Relaxed crystal structures

CsBe2(BO3)F2 (R32), relaxed in r2SCAN:
{"group": "R32", "cell": {"a": 4.459, "c": 21.361}, "sites": [["Cs", "3a", 0, 0, 0], ["Be", "6c", 0, 0, 0.1925], ["B", "3b", 0, 0, 0.5], ["O", "9e", 0.6921, 0, 0.5], ["F", "6c", 0, 0, 0.2642]]}

NaBe2(BO3)F2 (R32), relaxed in r2SCAN:
{"group": "R32", "cell": {"a": 4.401, "c": 16.265}, "sites": [["Na", "3a", 0, 0, 0], ["Be", "6c", 0, 0, 0.203], ["B", "3b", 0, 0, 0.5], ["O", "9e", 0.6892, 0, 0.5], ["F", "6c", 0, 0, 0.2958]]}

Be2(BO3)(HF2) (R32), relaxed in r2SCAN:
{"group": "R32", "cell": {"a": 4.435, "c": 19.248}, "sites": [["H", "3a", 0, 0, 0], ["Be", "6c", 0, 0, 0.1407], ["B", "3b", 0, 0, 0.5], ["O", "9e", 0.6911, 0, 0.5], ["F", "6c", 0, 0, 0.0584]]}

KLiB2O3F2 (R32), relaxed in r2SCAN:
{"group": "R32", "cell": {"a": 4.542, "c": 16.544}, "sites": [["K", "3a", 0, 0, 0], ["B", "6c", 0, 0, 0.1917], ["Li", "3b", 0, 0, 0.5], ["O", "9e", 0.6051, 0, 0.5], ["F", "6c", 0, 0, 0.2812]]}

Al2(BO3)F3 (R32), relaxed in r2SCAN:
{"group": "R32", "cell": {"a": 5.063, "c": 11.52}, "sites": [["F", "3a", 0, 0, 0], ["Al", "6c", 0, 0, 0.1601], ["B", "3b", 0, 0, 0.5], ["O", "9e", 0.724, 0, 0.5], ["F", "6c", 0, 0, 0.3086]]}
